Relaxed structures from a DFT study of the reaction Sc (adatom) + Al (top layer) → Sc (top layer) + Al (adatom) (incorporation of an adatom) on clean AlN(11-20)

They can include metastable forms and reference structures, such as a clean host or a free molecule. Learned potentials proposed many of the starting structures, and made any amorphous part.

A slab (Al40H16N40Sc, net moment 1 μB), relaxed in r2SCAN+rVV10 with the first 32 atoms held:
97
Lattice="10.7519 0 0 0 9.9456 0 0 0 22.5" pbc="T T F"
H 3.729 1.994 6
H 9.105 1.994 6
H 1.647 4.48 6
H 7.022 4.48 6
H 3.729 6.966 6
H 9.105 6.966 6
H 1.647 9.453 6
H 7.022 9.453 6
H 1.376 2.213 6.469
H 6.752 2.213 6.469
H 4 4.699 6.469
H 9.376 4.699 6.469
H 1.376 7.186 6.469
H 6.752 7.186 6.469
H 4 9.672 6.469
H 9.376 9.672 6.469
Al 0.896 0 7.3
Al 6.272 0 7.3
N 0.896 1.898 7.3
N 6.272 1.898 7.3
Al 4.48 2.486 7.3
Al 9.856 2.486 7.3
N 4.48 4.385 7.3
N 9.856 4.385 7.3
Al 0.896 4.973 7.3
Al 6.272 4.973 7.3
N 0.896 6.871 7.3
N 6.272 6.871 7.3
Al 4.48 7.459 7.3
Al 9.856 7.459 7.3
N 4.48 9.357 7.3
N 9.856 9.357 7.3
Al 3.562 0.021 8.847
Al 8.938 0.019 8.847
Al 1.815 2.508 8.845
Al 7.189 2.509 8.843
Al 3.555 4.994 8.842
Al 8.933 4.999 8.843
Al 1.818 7.485 8.848
N 3.595 1.908 8.86
N 8.973 1.911 8.863
N 1.772 4.399 8.864
N 7.15 4.4 8.858
N 3.601 6.883 8.866
N 8.985 6.886 8.879
Al 7.197 7.477 8.852
N 1.779 9.372 8.864
N 7.157 9.364 8.861
Al 0.894 0.017 10.401
Al 6.266 0.003 10.394
N 0.91 1.918 10.394
N 6.278 1.899 10.378
Al 4.484 2.494 10.395
Al 9.87 2.499 10.39
N 4.444 4.394 10.389
N 9.849 4.4 10.395
Al 0.888 5.007 10.394
Al 6.238 4.986 10.389
N 0.926 6.902 10.405
N 6.29 6.888 10.412
Al 4.495 7.474 10.402
Al 9.879 7.482 10.429
N 4.47 9.37 10.393
N 9.847 9.383 10.398
N 7.141 4.368 11.903
Al 8.908 4.975 11.931
Al 8.963 0.024 11.998
N 3.572 1.886 11.959
N 8.959 1.936 11.964
Al 1.8 2.51 11.99
Al 7.163 2.489 11.966
N 1.752 4.404 11.97
Al 3.557 4.98 11.995
N 3.622 6.873 11.98
N 8.983 6.866 11.998
Al 1.826 7.481 12.017
Al 7.206 7.45 12.003
N 1.805 9.381 11.974
N 7.184 9.352 11.965
Al 3.591 9.932 12.005
Al 6.133 0.108 13.319
Al 0.754 0.167 13.316
Al 4.606 2.584 13.32
Al 9.98 2.622 13.343
Al 0.726 5.126 13.338
Al 4.711 7.511 13.348
Al 6.144 4.916 13.424
N 0.881 1.947 13.49
N 6.252 1.878 13.456
N 4.433 4.347 13.471
N 0.925 6.88 13.493
Al 10.011 7.62 13.481
N 4.524 9.285 13.482
N 9.882 9.414 13.477
N 9.771 4.432 13.578
N 6.379 6.777 13.573
Sc 8.299 5.796 14.677

A slab (Al40H16N40Sc, net moment 1 μB), relaxed in r2SCAN+rVV10 with the first 32 atoms held:
97
Lattice="10.7519 0 0 0 9.9456 0 0 0 22.5" pbc="T T F"
H 3.729 1.994 6
H 9.105 1.994 6
H 1.647 4.48 6
H 7.022 4.48 6
H 3.729 6.966 6
H 9.105 6.966 6
H 1.647 9.453 6
H 7.022 9.453 6
H 1.376 2.213 6.469
H 6.752 2.213 6.469
H 4 4.699 6.469
H 9.376 4.699 6.469
H 1.376 7.186 6.469
H 6.752 7.186 6.469
H 4 9.672 6.469
H 9.376 9.672 6.469
Al 0.896 0 7.3
Al 6.272 0 7.3
N 0.896 1.898 7.3
N 6.272 1.898 7.3
Al 4.48 2.486 7.3
Al 9.856 2.486 7.3
N 4.48 4.385 7.3
N 9.856 4.385 7.3
Al 0.896 4.973 7.3
Al 6.272 4.973 7.3
N 0.896 6.871 7.3
N 6.272 6.871 7.3
Al 4.48 7.459 7.3
Al 9.856 7.459 7.3
N 4.48 9.357 7.3
N 9.856 9.357 7.3
Al 3.561 0.022 8.845
Al 8.939 0.023 8.843
Al 1.821 2.508 8.842
Al 7.195 2.512 8.843
Al 3.558 4.998 8.848
Al 1.814 7.48 8.847
Al 7.189 7.478 8.848
N 3.604 1.912 8.864
N 8.978 1.914 8.858
N 1.775 4.397 8.866
N 7.143 4.4 8.879
Al 8.931 4.991 8.852
N 3.597 6.885 8.864
N 8.971 6.877 8.861
N 1.781 9.367 8.86
N 7.155 9.37 8.863
Al 0.892 0.007 10.395
Al 6.257 0.013 10.39
N 0.932 1.908 10.389
N 6.279 1.914 10.395
Al 4.488 2.52 10.394
Al 9.89 2.5 10.389
N 4.45 4.415 10.405
N 9.838 4.402 10.411
Al 0.881 4.988 10.402
Al 6.249 4.996 10.429
N 0.906 6.883 10.393
N 6.281 6.897 10.398
Al 4.482 7.476 10.401
Al 9.862 7.463 10.394
N 4.466 9.377 10.394
N 9.85 9.358 10.378
N 8.987 1.881 11.903
Al 7.22 2.489 11.932
Al 3.576 0.024 11.99
Al 8.964 0.003 11.966
N 3.624 1.918 11.969
Al 1.819 2.493 11.995
N 1.754 4.386 11.98
N 7.145 4.38 11.999
Al 3.55 4.995 12.017
Al 8.922 4.964 12.003
N 3.571 6.894 11.974
N 8.944 6.866 11.965
Al 1.785 7.446 12.005
Al 7.165 7.483 11.998
N 1.804 9.345 11.959
N 7.169 9.395 11.964
Al 0.77 0.098 13.32
Al 6.148 0.136 13.344
Al 4.65 2.639 13.338
Al 0.665 5.024 13.348
Al 4.621 7.626 13.316
Al 9.995 7.568 13.319
Al 9.984 2.429 13.424
N 0.944 1.861 13.471
N 4.45 4.393 13.493
Al 6.117 5.133 13.481
N 0.852 6.799 13.482
N 6.245 6.928 13.477
N 9.877 9.337 13.456
N 4.495 9.406 13.49
N 6.357 1.946 13.578
N 9.749 4.291 13.572
Sc 7.831 3.313 14.676

A slab (Al40H16N40Sc, net moment 1 μB), relaxed in r2SCAN+rVV10 with the first 32 atoms held:
97
Lattice="10.7519 0 0 0 9.9456 0 0 0 22.5" pbc="T T F"
H 3.729 1.994 6
H 9.105 1.994 6
H 1.647 4.48 6
H 7.022 4.48 6
H 3.729 6.966 6
H 9.105 6.966 6
H 1.647 9.453 6
H 7.022 9.453 6
H 1.376 2.213 6.469
H 6.752 2.213 6.469
H 4 4.699 6.469
H 9.376 4.699 6.469
H 1.376 7.186 6.469
H 6.752 7.186 6.469
H 4 9.672 6.469
H 9.376 9.672 6.469
Al 0.896 0 7.3
Al 6.272 0 7.3
N 0.896 1.898 7.3
N 6.272 1.898 7.3
Al 4.48 2.486 7.3
Al 9.856 2.486 7.3
N 4.48 4.385 7.3
N 9.856 4.385 7.3
Al 0.896 4.973 7.3
Al 6.272 4.973 7.3
N 0.896 6.871 7.3
N 6.272 6.871 7.3
Al 4.48 7.459 7.3
Al 9.856 7.459 7.3
N 4.48 9.357 7.3
N 9.856 9.357 7.3
Al 3.559 0.02 8.845
Al 8.937 0.021 8.847
Al 1.813 2.51 8.846
Al 7.193 2.507 8.845
Al 3.558 4.998 8.843
Al 8.935 4.995 8.846
Al 7.192 7.483 8.846
N 3.597 1.912 8.863
N 8.973 1.909 8.863
N 1.775 4.4 8.866
N 7.152 4.396 8.864
N 3.605 6.884 8.871
N 8.973 6.883 8.863
Al 1.817 7.478 8.85
N 1.778 9.367 8.862
N 7.154 9.371 8.863
Al 0.885 0.01 10.395
Al 6.263 0.016 10.396
N 0.905 1.91 10.388
N 6.288 1.915 10.395
Al 4.494 2.491 10.393
Al 9.862 2.499 10.398
N 4.478 4.394 10.401
N 9.828 4.398 10.396
Al 0.868 4.99 10.403
Al 6.27 4.999 10.393
N 0.904 6.888 10.396
N 6.29 6.893 10.395
Al 4.496 7.485 10.416
Al 9.862 7.474 10.4
N 4.467 9.383 10.393
N 9.84 9.374 10.396
N 1.782 4.383 11.941
Al 3.536 4.998 11.917
Al 8.952 0 12.002
N 3.582 1.913 11.962
N 8.958 1.898 11.967
Al 1.793 2.492 11.984
Al 7.18 2.487 11.996
N 7.147 4.383 11.972
Al 8.955 4.98 12.009
N 3.592 6.874 11.962
N 8.957 6.874 11.966
Al 1.807 7.454 11.998
Al 7.169 7.477 12.004
N 1.793 9.355 11.958
N 7.167 9.372 11.966
Al 3.574 9.941 11.999
Al 0.742 0.096 13.32
Al 6.11 0.108 13.321
Al 10.01 2.596 13.326
Al 6.14 5.107 13.325
Al 10.026 7.546 13.325
Al 4.603 2.539 13.351
Al 0.803 5.015 13.45
N 0.891 1.865 13.472
N 6.26 1.892 13.49
N 9.858 4.362 13.487
N 0.915 6.835 13.5
N 6.256 6.862 13.48
Al 4.547 7.542 13.498
N 9.861 9.317 13.488
N 4.479 9.354 13.487
N 4.434 4.372 13.559
Sc 3.305 5.287 14.996

A slab (Al40H16N40Sc, net moment 1 μB), relaxed in r2SCAN+rVV10 with the first 32 atoms held:
97
Lattice="10.7519 0 0 0 9.9456 0 0 0 22.5" pbc="T T F"
H 3.729 1.994 6
H 9.105 1.994 6
H 1.647 4.48 6
H 7.022 4.48 6
H 3.729 6.966 6
H 9.105 6.966 6
H 1.647 9.453 6
H 7.022 9.453 6
H 1.376 2.213 6.469
H 6.752 2.213 6.469
H 4 4.699 6.469
H 9.376 4.699 6.469
H 1.376 7.186 6.469
H 6.752 7.186 6.469
H 4 9.672 6.469
H 9.376 9.672 6.469
Al 0.896 0 7.3
Al 6.272 0 7.3
N 0.896 1.898 7.3
N 6.272 1.898 7.3
Al 4.48 2.486 7.3
Al 9.856 2.486 7.3
N 4.48 4.385 7.3
N 9.856 4.385 7.3
Al 0.896 4.973 7.3
Al 6.272 4.973 7.3
N 0.896 6.871 7.3
N 6.272 6.871 7.3
Al 4.48 7.459 7.3
Al 9.856 7.459 7.3
N 4.48 9.357 7.3
N 9.856 9.357 7.3
Al 3.559 0.021 8.845
Al 8.939 0.024 8.846
Al 1.817 2.509 8.846
Al 7.194 2.511 8.843
Al 3.56 4.996 8.846
Al 8.935 4.992 8.85
Al 1.815 7.48 8.847
Al 7.193 7.48 8.845
N 3.6 1.91 8.864
N 8.977 1.914 8.867
N 1.779 4.397 8.863
N 7.148 4.398 8.871
N 3.598 6.884 8.863
N 8.974 6.881 8.862
N 1.779 9.369 8.863
N 7.155 9.371 8.863
Al 0.89 0.013 10.398
Al 6.257 0.005 10.393
N 0.924 1.912 10.396
N 6.274 1.908 10.401
Al 4.482 2.513 10.393
Al 9.883 2.504 10.404
N 4.462 4.406 10.395
N 9.848 4.402 10.396
Al 0.89 4.988 10.4
Al 6.256 4.998 10.415
N 0.912 6.888 10.395
N 6.285 6.897 10.394
Al 4.488 7.475 10.396
Al 9.867 7.469 10.395
N 4.464 9.375 10.395
N 9.847 9.369 10.388
N 8.969 1.896 11.942
Al 7.216 2.511 11.918
Al 3.572 0.001 11.996
Al 8.96 0.006 11.984
N 3.604 1.898 11.972
Al 1.796 2.494 12.009
N 1.795 4.388 11.966
N 7.161 4.388 11.962
Al 3.582 4.991 12.003
Al 8.945 4.968 11.997
N 3.585 6.886 11.965
N 8.959 6.869 11.958
Al 1.8 7.46 12.002
Al 7.178 7.455 11.999
N 1.794 9.358 11.967
N 7.17 9.372 11.961
Al 0.741 0.11 13.326
Al 4.611 2.622 13.325
Al 0.726 5.06 13.324
Al 4.642 7.567 13.321
Al 10.01 7.555 13.32
Al 6.149 0.051 13.35
N 0.893 1.876 13.488
Al 9.948 2.531 13.452
N 4.495 4.376 13.481
N 9.837 4.35 13.499
Al 6.205 5.056 13.498
N 0.891 6.832 13.488
N 6.273 6.869 13.488
N 9.861 9.324 13.472
N 4.492 9.351 13.491
N 6.316 1.884 13.558
Sc 7.445 2.796 14.998

A slab (Al40H16N40Sc, net moment 1 μB), relaxed in r2SCAN+rVV10 with the first 32 atoms held:
97
Lattice="10.7519 0 0 0 9.9456 0 0 0 22.5" pbc="T T F"
H 3.729 1.994 6
H 9.105 1.994 6
H 1.647 4.48 6
H 7.022 4.48 6
H 3.729 6.966 6
H 9.105 6.966 6
H 1.647 9.453 6
H 7.022 9.453 6
H 1.376 2.213 6.469
H 6.752 2.213 6.469
H 4 4.699 6.469
H 9.376 4.699 6.469
H 1.376 7.186 6.469
H 6.752 7.186 6.469
H 4 9.672 6.469
H 9.376 9.672 6.469
Al 0.896 0 7.3
Al 6.272 0 7.3
N 0.896 1.898 7.3
N 6.272 1.898 7.3
Al 4.48 2.486 7.3
Al 9.856 2.486 7.3
N 4.48 4.385 7.3
N 9.856 4.385 7.3
Al 0.896 4.973 7.3
Al 6.272 4.973 7.3
N 0.896 6.871 7.3
N 6.272 6.871 7.3
Al 4.48 7.459 7.3
Al 9.856 7.459 7.3
N 4.48 9.357 7.3
N 9.856 9.357 7.3
Al 3.56 0.025 8.843
Al 8.935 0.023 8.844
Al 1.817 2.513 8.842
Al 7.189 2.514 8.842
Al 8.934 4.994 8.845
Al 1.816 7.478 8.847
Al 7.191 7.478 8.849
N 3.601 1.915 8.865
N 8.97 1.912 8.86
N 1.779 4.401 8.87
N 7.145 4.402 8.867
Al 3.562 4.99 8.853
N 3.6 6.878 8.867
N 8.973 6.883 8.863
N 1.78 9.368 8.861
N 7.155 9.366 8.863
Al 0.888 0.013 10.393
Al 6.26 0.004 10.393
N 0.909 1.913 10.382
N 6.283 1.902 10.386
Al 4.494 2.5 10.404
Al 9.869 2.505 10.386
N 4.469 4.401 10.421
N 9.852 4.402 10.386
Al 0.889 4.996 10.418
Al 6.265 5 10.42
N 0.912 6.894 10.394
N 6.282 6.897 10.403
Al 4.488 7.473 10.396
Al 9.867 7.478 10.393
N 4.464 9.368 10.388
N 9.843 9.377 10.391
N 3.583 1.89 11.945
Al 7.185 2.502 11.95
N 7.19 4.381 11.923
Al 3.569 -0.001 11.979
Al 8.951 0.011 11.988
N 8.963 1.905 11.952
Al 1.8 2.501 11.968
N 1.78 4.4 11.981
Al 3.568 4.989 11.988
Al 8.974 4.987 11.975
N 3.591 6.88 11.981
N 8.953 6.883 11.957
Al 7.17 7.443 12.012
Al 1.792 7.456 12.008
N 1.791 9.359 11.963
N 7.167 9.366 11.972
Al 0.737 0.11 13.319
Al 6.149 0.164 13.321
Al 10.008 2.616 13.31
Al 4.665 7.589 13.311
Al 10.007 7.583 13.31
Al 4.529 2.441 13.443
N 0.892 1.886 13.462
N 6.282 1.964 13.496
N 9.818 4.383 13.51
Al 0.789 5.064 13.521
N 6.262 6.795 13.508
N 0.873 6.871 13.481
N 4.518 9.37 13.473
N 9.845 9.354 13.488
N 4.335 4.313 13.597
Sc 6.365 4.836 13.74
Al 2.907 3.998 14.809

A slab (Al40H16N40Sc, net moment 1 μB), relaxed in r2SCAN+rVV10 with the first 32 atoms held:
97
Lattice="10.7519 0 0 0 9.9456 0 0 0 22.5" pbc="T T F"
H 3.729 1.994 6
H 9.105 1.994 6
H 1.647 4.48 6
H 7.022 4.48 6
H 3.729 6.966 6
H 9.105 6.966 6
H 1.647 9.453 6
H 7.022 9.453 6
H 1.376 2.213 6.469
H 6.752 2.213 6.469
H 4 4.699 6.469
H 9.376 4.699 6.469
H 1.376 7.186 6.469
H 6.752 7.186 6.469
H 4 9.672 6.469
H 9.376 9.672 6.469
Al 0.896 0 7.3
Al 6.272 0 7.3
N 0.896 1.898 7.3
N 6.272 1.898 7.3
Al 4.48 2.486 7.3
Al 9.856 2.486 7.3
N 4.48 4.385 7.3
N 9.856 4.385 7.3
Al 0.896 4.973 7.3
Al 6.272 4.973 7.3
N 0.896 6.871 7.3
N 6.272 6.871 7.3
Al 4.48 7.459 7.3
Al 9.856 7.459 7.3
N 4.48 9.357 7.3
N 9.856 9.357 7.3
Al 3.562 0.022 8.844
Al 8.935 0.019 8.845
Al 1.817 2.509 8.843
Al 7.191 2.512 8.842
Al 3.563 4.994 8.85
Al 8.935 4.997 8.844
Al 1.817 7.482 8.848
Al 7.193 7.48 8.847
N 3.598 1.911 8.859
N 8.971 1.91 8.86
N 1.783 4.397 8.862
N 7.147 4.403 8.865
N 3.6 6.882 8.866
N 8.978 6.885 8.872
N 1.781 9.37 8.861
N 7.15 9.367 8.871
Al 0.895 0.012 10.398
Al 6.258 0.011 10.416
N 0.916 1.915 10.392
N 6.277 1.909 10.385
Al 4.488 2.508 10.385
Al 9.874 2.5 10.384
N 4.459 4.404 10.408
N 9.862 4.401 10.38
Al 0.901 4.995 10.398
Al 6.255 4.983 10.416
N 0.926 6.891 10.405
N 6.273 6.887 10.407
Al 4.479 7.479 10.398
Al 9.881 7.479 10.412
N 4.465 9.371 10.39
N 9.852 9.374 10.382
N 3.581 1.9 11.94
N 8.965 1.892 11.941
Al 7.19 2.484 11.948
N 7.192 4.379 11.915
Al 7.195 7.463 11.944
Al 3.592 0.007 11.992
Al 1.804 2.503 11.989
N 1.792 4.4 11.975
Al 3.593 4.987 12.025
Al 8.959 4.982 11.956
N 3.608 6.883 11.994
N 8.965 6.878 11.964
Al 1.794 7.463 12.027
N 1.809 9.36 11.964
N 7.164 9.374 11.983
Al 8.957 9.94 11.977
Al 0.752 0.112 13.311
Al 4.599 2.572 13.301
Al 10.009 2.576 13.305
Al 0.714 5.079 13.332
Al 4.658 7.61 13.319
Al 6.222 0.139 13.511
N 0.903 1.885 13.481
N 6.295 1.99 13.514
N 9.816 4.347 13.484
N 4.479 4.352 13.518
N 0.871 6.843 13.503
Al 9.945 7.539 13.467
N 9.875 9.347 13.454
N 4.524 9.383 13.477
N 6.338 6.894 13.596
Sc 6.389 4.75 13.761
Al 7.434 7.892 14.794

A slab (Al40H16N40Sc, net moment 1 μB), relaxed in r2SCAN+rVV10 with the first 32 atoms held:
97
Lattice="10.7519 0 0 0 9.9456 0 0 0 22.5" pbc="T T F"
H 3.729 1.994 6
H 9.105 1.994 6
H 1.647 4.48 6
H 7.022 4.48 6
H 3.729 6.966 6
H 9.105 6.966 6
H 1.647 9.453 6
H 7.022 9.453 6
H 1.376 2.213 6.469
H 6.752 2.213 6.469
H 4 4.699 6.469
H 9.376 4.699 6.469
H 1.376 7.186 6.469
H 6.752 7.186 6.469
H 4 9.672 6.469
H 9.376 9.672 6.469
Al 0.896 0 7.3
Al 6.272 0 7.3
N 0.896 1.898 7.3
N 6.272 1.898 7.3
Al 4.48 2.486 7.3
Al 9.856 2.486 7.3
N 4.48 4.385 7.3
N 9.856 4.385 7.3
Al 0.896 4.973 7.3
Al 6.272 4.973 7.3
N 0.896 6.871 7.3
N 6.272 6.871 7.3
Al 4.48 7.459 7.3
Al 9.856 7.459 7.3
N 4.48 9.357 7.3
N 9.856 9.357 7.3
Al 3.557 0.026 8.838
Al 8.936 0.023 8.845
Al 1.817 2.508 8.844
Al 7.187 2.517 8.844
Al 8.932 4.993 8.844
Al 1.815 7.483 8.846
N 3.603 1.912 8.871
N 8.968 1.912 8.86
N 1.782 4.396 8.859
N 7.144 4.404 8.866
Al 3.564 4.99 8.851
N 3.599 6.882 8.863
N 8.975 6.882 8.864
Al 7.193 7.475 8.85
N 1.777 9.372 8.87
N 7.155 9.365 8.862
Al 0.874 0.017 10.412
Al 6.273 0.014 10.388
N 0.906 1.914 10.383
N 6.276 1.906 10.386
Al 4.491 2.514 10.414
Al 9.864 2.501 10.389
N 4.461 4.408 10.409
N 9.856 4.402 10.383
Al 0.895 4.991 10.391
Al 6.26 4.993 10.427
N 0.912 6.892 10.393
N 6.289 6.896 10.408
Al 4.496 7.458 10.39
Al 9.866 7.478 10.395
N 4.479 9.361 10.39
N 9.833 9.375 10.397
Al 3.544 0.008 11.9
N 8.944 1.898 11.948
N 7.19 4.386 11.922
Al 8.964 0.006 12.01
N 3.584 1.889 11.966
Al 1.795 2.495 11.98
Al 7.167 2.512 11.959
N 1.789 4.394 11.958
Al 3.592 4.975 12.027
Al 8.948 4.983 11.961
N 3.589 6.888 11.967
N 8.965 6.883 11.964
Al 7.178 7.447 12.02
Al 1.797 7.461 11.999
N 1.787 9.358 11.968
N 7.152 9.369 11.979
Al 6.148 0.175 13.317
Al 9.993 2.591 13.299
Al 0.722 5.061 13.322
Al 4.654 7.512 13.315
Al 10.02 7.579 13.324
N 0.873 1.896 13.449
Al 0.809 0.085 13.471
N 6.258 1.954 13.496
Al 4.505 2.564 13.493
N 4.444 4.375 13.535
N 9.811 4.365 13.495
N 0.89 6.829 13.483
N 6.291 6.871 13.538
N 9.873 9.345 13.498
N 4.458 9.35 13.54
Sc 6.345 4.865 13.766
Al 3.309 0.348 14.768

A slab (Al40H16N40Sc, net moment 1 μB), relaxed in r2SCAN+rVV10 with the first 32 atoms held:
97
Lattice="10.7519 0 0 0 9.9456 0 0 0 22.5" pbc="T T F"
H 3.729 1.994 6
H 9.105 1.994 6
H 1.647 4.48 6
H 7.022 4.48 6
H 3.729 6.966 6
H 9.105 6.966 6
H 1.647 9.453 6
H 7.022 9.453 6
H 1.376 2.213 6.469
H 6.752 2.213 6.469
H 4 4.699 6.469
H 9.376 4.699 6.469
H 1.376 7.186 6.469
H 6.752 7.186 6.469
H 4 9.672 6.469
H 9.376 9.672 6.469
Al 0.896 0 7.3
Al 6.272 0 7.3
N 0.896 1.898 7.3
N 6.272 1.898 7.3
Al 4.48 2.486 7.3
Al 9.856 2.486 7.3
N 4.48 4.385 7.3
N 9.856 4.385 7.3
Al 0.896 4.973 7.3
Al 6.272 4.973 7.3
N 0.896 6.871 7.3
N 6.272 6.871 7.3
Al 4.48 7.459 7.3
Al 9.856 7.459 7.3
N 4.48 9.357 7.3
N 9.856 9.357 7.3
Al 3.562 0.02 8.846
Al 8.935 0.023 8.844
Al 1.82 2.506 8.843
Al 7.188 2.514 8.845
Al 8.928 4.992 8.842
Al 1.822 7.485 8.838
N 3.599 1.909 8.859
N 8.972 1.912 8.861
N 1.786 4.396 8.857
N 7.145 4.403 8.867
Al 3.571 4.996 8.854
N 3.603 6.885 8.873
N 8.973 6.881 8.862
Al 7.188 7.478 8.852
N 1.774 9.371 8.872
N 7.157 9.366 8.861
Al 0.885 0.023 10.419
Al 6.267 0.005 10.398
N 0.913 1.921 10.393
N 6.282 1.905 10.388
Al 4.492 2.504 10.389
Al 9.87 2.501 10.387
N 4.468 4.402 10.407
N 9.856 4.401 10.382
Al 0.893 4.978 10.38
Al 6.265 4.994 10.432
N 0.898 6.881 10.392
N 6.296 6.894 10.41
Al 4.506 7.475 10.416
Al 9.855 7.486 10.386
N 4.471 9.37 10.384
N 9.845 9.378 10.391
N 3.578 1.889 11.937
N 7.197 4.378 11.929
Al 1.836 7.474 11.905
Al 8.969 0.015 11.997
N 8.968 1.908 11.955
Al 1.805 2.489 11.993
Al 7.186 2.504 11.961
N 1.793 4.404 11.954
Al 3.606 4.988 12.023
Al 8.946 4.975 11.959
N 3.594 6.882 11.974
N 8.975 6.873 11.967
Al 7.152 7.453 12.037
N 1.788 9.354 11.979
N 7.185 9.371 11.969
Al 3.581 9.938 11.982
Al 6.137 0.144 13.317
Al 4.594 2.571 13.31
Al 10.018 2.592 13.307
Al 0.747 5.032 13.315
Al 9.991 7.601 13.305
Al 0.83 0.09 13.508
N 0.901 1.902 13.489
N 6.283 1.939 13.498
N 4.425 4.334 13.532
N 9.838 4.38 13.496
N 6.265 6.843 13.53
N 0.93 6.85 13.547
Al 4.589 7.54 13.47
N 4.514 9.363 13.455
N 9.879 9.354 13.484
Sc 6.333 4.879 13.778
Al 2.07 7.829 14.772

A slab (Al40H16N40Sc, net moment 1 μB), relaxed in r2SCAN+rVV10 with the first 32 atoms held:
97
Lattice="10.7519 0 0 0 9.9456 0 0 0 22.5" pbc="T T F"
H 3.729 1.994 6
H 9.105 1.994 6
H 1.647 4.48 6
H 7.022 4.48 6
H 3.729 6.966 6
H 9.105 6.966 6
H 1.647 9.453 6
H 7.022 9.453 6
H 1.376 2.213 6.469
H 6.752 2.213 6.469
H 4 4.699 6.469
H 9.376 4.699 6.469
H 1.376 7.186 6.469
H 6.752 7.186 6.469
H 4 9.672 6.469
H 9.376 9.672 6.469
Al 0.896 0 7.3
Al 6.272 0 7.3
N 0.896 1.898 7.3
N 6.272 1.898 7.3
Al 4.48 2.486 7.3
Al 9.856 2.486 7.3
N 4.48 4.385 7.3
N 9.856 4.385 7.3
Al 0.896 4.973 7.3
Al 6.272 4.973 7.3
N 0.896 6.871 7.3
N 6.272 6.871 7.3
Al 4.48 7.459 7.3
Al 9.856 7.459 7.3
N 4.48 9.357 7.3
N 9.856 9.357 7.3
Al 3.562 0.021 8.844
Al 8.932 0.019 8.847
Al 1.817 2.508 8.84
Al 7.187 2.515 8.846
Al 8.929 4.998 8.844
Al 1.817 7.483 8.843
N 3.598 1.91 8.858
N 8.969 1.911 8.862
N 1.783 4.396 8.856
N 7.146 4.404 8.873
Al 3.568 4.994 8.852
N 3.599 6.881 8.862
N 8.98 6.885 8.875
Al 7.192 7.475 8.854
N 1.778 9.371 8.861
N 7.153 9.366 8.864
Al 0.879 0.014 10.388
Al 6.264 0.005 10.4
N 0.903 1.913 10.382
N 6.283 1.906 10.39
Al 4.493 2.505 10.386
Al 9.864 2.493 10.389
N 4.466 4.402 10.41
N 9.856 4.397 10.398
Al 0.892 5.002 10.373
Al 6.263 4.994 10.442
N 0.906 6.895 10.387
N 6.289 6.893 10.407
Al 4.493 7.469 10.396
Al 9.863 7.484 10.425
N 4.469 9.368 10.386
N 9.835 9.382 10.399
N 3.57 1.885 11.923
N 1.779 4.383 11.926
Al 8.928 5.003 11.924
N 8.959 1.908 11.97
Al 1.805 2.491 11.967
Al 7.169 2.504 11.975
N 7.193 4.377 11.956
Al 3.582 4.988 12.014
N 3.575 6.884 11.956
N 8.97 6.882 11.994
Al 7.167 7.445 12.029
Al 1.793 7.479 11.985
N 1.787 9.37 11.95
N 7.163 9.37 11.982
Al 3.568 9.943 11.974
Al 8.952 9.935 12.013
Al 0.748 0.109 13.315
Al 6.106 0.141 13.329
Al 10.015 2.549 13.319
Al 4.554 2.568 13.315
Al 0.815 5.107 13.291
Al 4.625 7.581 13.312
N 0.909 1.892 13.477
N 6.24 1.934 13.49
N 6.233 6.84 13.499
N 0.909 6.861 13.474
Al 9.955 7.546 13.52
N 4.469 9.362 13.481
N 9.87 9.356 13.501
N 4.335 4.322 13.553
N 9.872 4.37 13.558
Sc 6.246 4.877 13.808
Al 8.97 5.372 14.926

A slab (Al40H16N40Sc, net moment 1 μB), relaxed in r2SCAN+rVV10 with the first 32 atoms held:
97
Lattice="10.7519 0 0 0 9.9456 0 0 0 22.5" pbc="T T F"
H 3.729 1.994 6
H 9.105 1.994 6
H 1.647 4.48 6
H 7.022 4.48 6
H 3.729 6.966 6
H 9.105 6.966 6
H 1.647 9.453 6
H 7.022 9.453 6
H 1.376 2.213 6.469
H 6.752 2.213 6.469
H 4 4.699 6.469
H 9.376 4.699 6.469
H 1.376 7.186 6.469
H 6.752 7.186 6.469
H 4 9.672 6.469
H 9.376 9.672 6.469
Al 0.896 0 7.3
Al 6.272 0 7.3
N 0.896 1.898 7.3
N 6.272 1.898 7.3
Al 4.48 2.486 7.3
Al 9.856 2.486 7.3
N 4.48 4.385 7.3
N 9.856 4.385 7.3
Al 0.896 4.973 7.3
Al 6.272 4.973 7.3
N 0.896 6.871 7.3
N 6.272 6.871 7.3
Al 4.48 7.459 7.3
Al 9.856 7.459 7.3
N 4.48 9.357 7.3
N 9.856 9.357 7.3
Al 3.559 0.02 8.845
Al 8.934 0.026 8.843
Al 1.815 2.51 8.847
Al 7.192 2.514 8.841
Al 8.935 4.991 8.844
Al 1.818 7.481 8.845
Al 7.191 7.479 8.846
N 3.598 1.909 8.862
N 8.976 1.915 8.873
N 1.786 4.397 8.861
N 7.147 4.4 8.867
Al 3.566 4.994 8.853
N 3.6 6.882 8.864
N 8.974 6.882 8.862
N 1.778 9.37 8.862
N 7.151 9.37 8.864
Al 0.89 0.019 10.396
Al 6.251 0.003 10.4
N 0.922 1.917 10.401
N 6.27 1.905 10.391
Al 4.48 2.508 10.389
Al 9.883 2.503 10.414
N 4.466 4.401 10.411
N 9.867 4.401 10.378
Al 0.906 4.992 10.398
Al 6.261 4.994 10.423
N 0.917 6.893 10.397
N 6.282 6.891 10.395
Al 4.488 7.47 10.397
Al 9.872 7.478 10.387
N 4.457 9.369 10.395
N 9.847 9.377 10.384
Al 7.208 2.51 11.904
N 7.202 4.378 11.923
N 8.964 6.881 11.948
Al 3.57 0 11.996
Al 8.947 0 11.972
N 3.592 1.895 11.962
N 8.965 1.899 11.972
Al 1.788 2.505 12.017
N 1.804 4.399 11.973
Al 3.605 4.977 12.034
Al 8.971 4.98 11.954
N 3.588 6.872 11.97
Al 1.807 7.47 12.002
Al 7.178 7.455 11.986
N 1.784 9.37 11.97
N 7.161 9.363 11.95
Al 0.727 0.138 13.322
Al 4.62 2.577 13.308
Al 0.73 5.087 13.318
Al 4.631 7.565 13.319
Al 10.014 7.568 13.312
Al 6.17 9.904 13.434
N 0.868 1.906 13.497
N 6.325 1.893 13.522
Al 9.929 2.593 13.49
N 4.497 4.338 13.535
N 9.831 4.407 13.483
N 0.899 6.857 13.492
N 6.281 6.892 13.506
N 4.464 9.344 13.492
N 9.849 9.339 13.472
Sc 6.397 4.938 13.766
Al 7.738 1.544 14.774
